Relaxed surfaces of Ru7IrO16 (Immm)

Miller indices refer to the conventional cell with roughly a = 6.4 Å, b = 6.4 Å, c = 12.6 Å. A slab's termination, or an adsorbate's site, needn't be the most stable one. Unless it was free, the lattice is the bulk crystal's, which may come from another functional.

A (100) slab (3 Ir, 48 O and 21 Ru atoms, net moment 8.2 μB), relaxed in r2SCAN:
72
Lattice="6.3528 0 0 0 12.4801 0 0 0 23.2579" pbc="T T F"
O 0 0 7.266
O 0 3.118 7.261
O 0 6.24 7.269
O 0 9.362 7.261
Ru 0 1.559 8.374
O 1.966 1.574 8.389
O 4.386 1.574 8.389
Ru 0 4.675 8.368
O 1.962 4.679 8.377
O 4.391 4.679 8.377
Ru 0 7.805 8.368
O 1.962 7.801 8.377
O 4.391 7.801 8.377
Ru 0 10.921 8.374
O 1.966 10.906 8.389
O 4.386 10.906 8.389
Ir 3.176 0 8.5
Ru 3.176 3.128 8.547
Ru 3.176 9.352 8.547
Ru 3.176 6.24 8.551
O 0 0 9.696
O 0 3.118 9.689
O 0 6.24 9.683
O 0 9.362 9.689
O 3.176 0 10.409
O 3.176 3.118 10.4
O 3.176 6.24 10.401
O 3.176 9.362 10.4
Ru 0 0 11.629
O 1.237 1.559 11.629
Ru 3.176 1.562 11.629
O 5.116 1.559 11.629
Ru 0 3.115 11.629
O 1.229 4.675 11.629
Ru 3.176 4.683 11.629
O 5.124 4.675 11.629
Ir 0 6.24 11.629
O 1.229 7.805 11.629
Ru 3.176 7.797 11.629
O 5.124 7.805 11.629
Ru 0 9.365 11.629
O 1.237 10.921 11.629
Ru 3.176 10.918 11.629
O 5.116 10.921 11.629
O 3.176 0 12.849
O 3.176 3.118 12.858
O 3.176 6.24 12.857
O 3.176 9.362 12.858
O 0 0 13.562
O 0 3.118 13.568
O 0 6.24 13.575
O 0 9.362 13.568
Ru 3.176 3.128 14.711
Ru 3.176 6.24 14.707
Ru 3.176 9.352 14.711
Ir 3.176 0 14.757
Ru 0 1.559 14.884
O 1.966 1.574 14.869
O 4.386 1.574 14.869
Ru 0 4.675 14.89
O 1.962 4.679 14.881
O 4.391 4.679 14.881
Ru 0 7.805 14.89
O 1.962 7.801 14.881
O 4.391 7.801 14.881
Ru 0 10.921 14.884
O 1.966 10.906 14.869
O 4.386 10.906 14.869
O 0 0 15.992
O 0 3.118 15.997
O 0 6.24 15.989
O 0 9.362 15.997

A (100) slab with H2O added as an adsorbate (2 H, 3 Ir, 49 O and 21 Ru atoms, net moment 8 μB), relaxed in r2SCAN with the first 44 atoms held:
75
Lattice="6.3528 0 0 0 12.4801 0 0 0 23.2579" pbc="T T F"
O 0 0 6.016
O 0 3.118 6.011
O 0 6.24 6.019
O 0 9.362 6.011
Ru 0 1.559 7.124
O 1.966 1.574 7.139
O 4.386 1.574 7.139
Ru 0 4.675 7.118
O 1.962 4.679 7.127
O 4.391 4.679 7.127
Ru 0 7.805 7.118
O 1.962 7.801 7.127
O 4.391 7.801 7.127
Ru 0 10.921 7.124
O 1.966 10.906 7.139
O 4.386 10.906 7.139
Ir 3.176 0 7.25
Ru 3.176 3.128 7.297
Ru 3.176 6.24 7.301
Ru 3.176 9.352 7.297
O 0 0 8.446
O 0 3.118 8.439
O 0 6.24 8.433
O 0 9.362 8.439
O 3.176 0 9.159
O 3.176 3.118 9.15
O 3.176 6.24 9.151
O 3.176 9.362 9.15
Ru 0 0 10.379
O 1.237 1.559 10.379
Ru 3.176 1.562 10.379
O 5.116 1.559 10.379
Ru 0 3.115 10.379
O 1.229 4.675 10.379
Ru 3.176 4.683 10.379
O 5.124 4.675 10.379
Ir 0 6.24 10.379
O 1.229 7.805 10.379
Ru 3.176 7.797 10.379
O 5.124 7.805 10.379
Ru 0 9.365 10.379
O 1.237 10.921 10.379
Ru 3.176 10.918 10.379
O 5.116 10.921 10.379
O 3.181 3.12 11.6
O 3.174 6.24 11.61
O 3.181 9.363 11.598
O 3.212 12.477 11.61
O 6.318 3.117 12.321
O 6.333 6.242 12.328
O 6.319 9.366 12.323
O 6.32 12.476 12.32
Ru 3.156 9.349 13.447
Ir 3.128 0.005 13.542
O 1.926 1.594 13.548
Ru 3.155 3.128 13.451
Ru 3.16 6.238 13.458
O 4.356 1.574 13.64
Ru 6.322 1.568 13.626
O 1.943 4.679 13.62
O 4.371 4.676 13.647
Ru 6.334 4.678 13.641
O 1.944 7.8 13.62
O 4.372 7.802 13.647
Ru 6.335 7.803 13.643
O 1.932 10.89 13.565
Ru 6.325 10.913 13.631
O 4.355 10.906 13.668
O 6.344 3.118 14.745
O 6.341 6.242 14.744
O 6.348 9.364 14.756
O 0.067 12.479 14.784
H 1.718 0.028 15.58
O 2.711 0.094 15.626
H 3.039 11.81 16.117

A (100) slab with NH3 added as an adsorbate (3 H, 3 Ir, 1 N, 48 O and 21 Ru atoms, net moment 8 μB), relaxed in r2SCAN with the first 44 atoms held:
76
Lattice="6.3528 0 0 0 12.4801 0 0 0 23.2579" pbc="T T F"
O 0 0 6.016
O 0 3.118 6.011
O 0 6.24 6.019
O 0 9.362 6.011
Ru 0 1.559 7.124
O 1.966 1.574 7.139
O 4.386 1.574 7.139
Ru 0 4.675 7.118
O 1.962 4.679 7.127
O 4.391 4.679 7.127
Ru 0 7.805 7.118
O 1.962 7.801 7.127
O 4.391 7.801 7.127
Ru 0 10.921 7.124
O 1.966 10.906 7.139
O 4.386 10.906 7.139
Ir 3.176 0 7.25
Ru 3.176 3.128 7.297
Ru 3.176 6.24 7.301
Ru 3.176 9.352 7.297
O 0 0 8.446
O 0 3.118 8.439
O 0 6.24 8.433
O 0 9.362 8.439
O 3.176 0 9.159
O 3.176 3.118 9.15
O 3.176 6.24 9.151
O 3.176 9.362 9.15
Ru 0 0 10.379
O 1.237 1.559 10.379
Ru 3.176 1.562 10.379
O 5.116 1.559 10.379
Ru 0 3.115 10.379
O 1.229 4.675 10.379
Ru 3.176 4.683 10.379
O 5.124 4.675 10.379
Ir 0 6.24 10.379
O 1.229 7.805 10.379
Ru 3.176 7.797 10.379
O 5.124 7.805 10.379
Ru 0 9.365 10.379
O 1.237 10.921 10.379
Ru 3.176 10.918 10.379
O 5.116 10.921 10.379
O 3.184 0 11.608
O 3.177 3.117 11.596
O 3.176 6.24 11.61
O 3.177 9.363 11.596
O 6.346 0 12.322
O 6.345 3.116 12.325
O 6.347 6.24 12.33
O 6.345 9.364 12.325
Ru 3.17 3.132 13.445
Ru 3.17 9.347 13.445
Ru 3.171 6.24 13.458
Ir 3.167 0 13.575
O 1.956 1.589 13.612
O 4.38 1.585 13.635
Ru 6.347 1.565 13.635
O 1.956 4.679 13.632
O 4.385 4.678 13.639
Ru 6.347 4.676 13.644
O 1.956 7.801 13.632
O 4.385 7.802 13.639
Ru 6.347 7.804 13.643
O 1.956 10.891 13.612
O 4.381 10.895 13.635
Ru 6.347 10.915 13.636
O 6.349 6.24 14.746
O 0.012 0 14.775
O 6.349 3.116 14.761
O 6.349 9.364 14.76
N 3.075 0.002 15.657
H 2.09 0.027 15.92
H 3.556 0.809 16.043
H 3.51 11.65 16.046
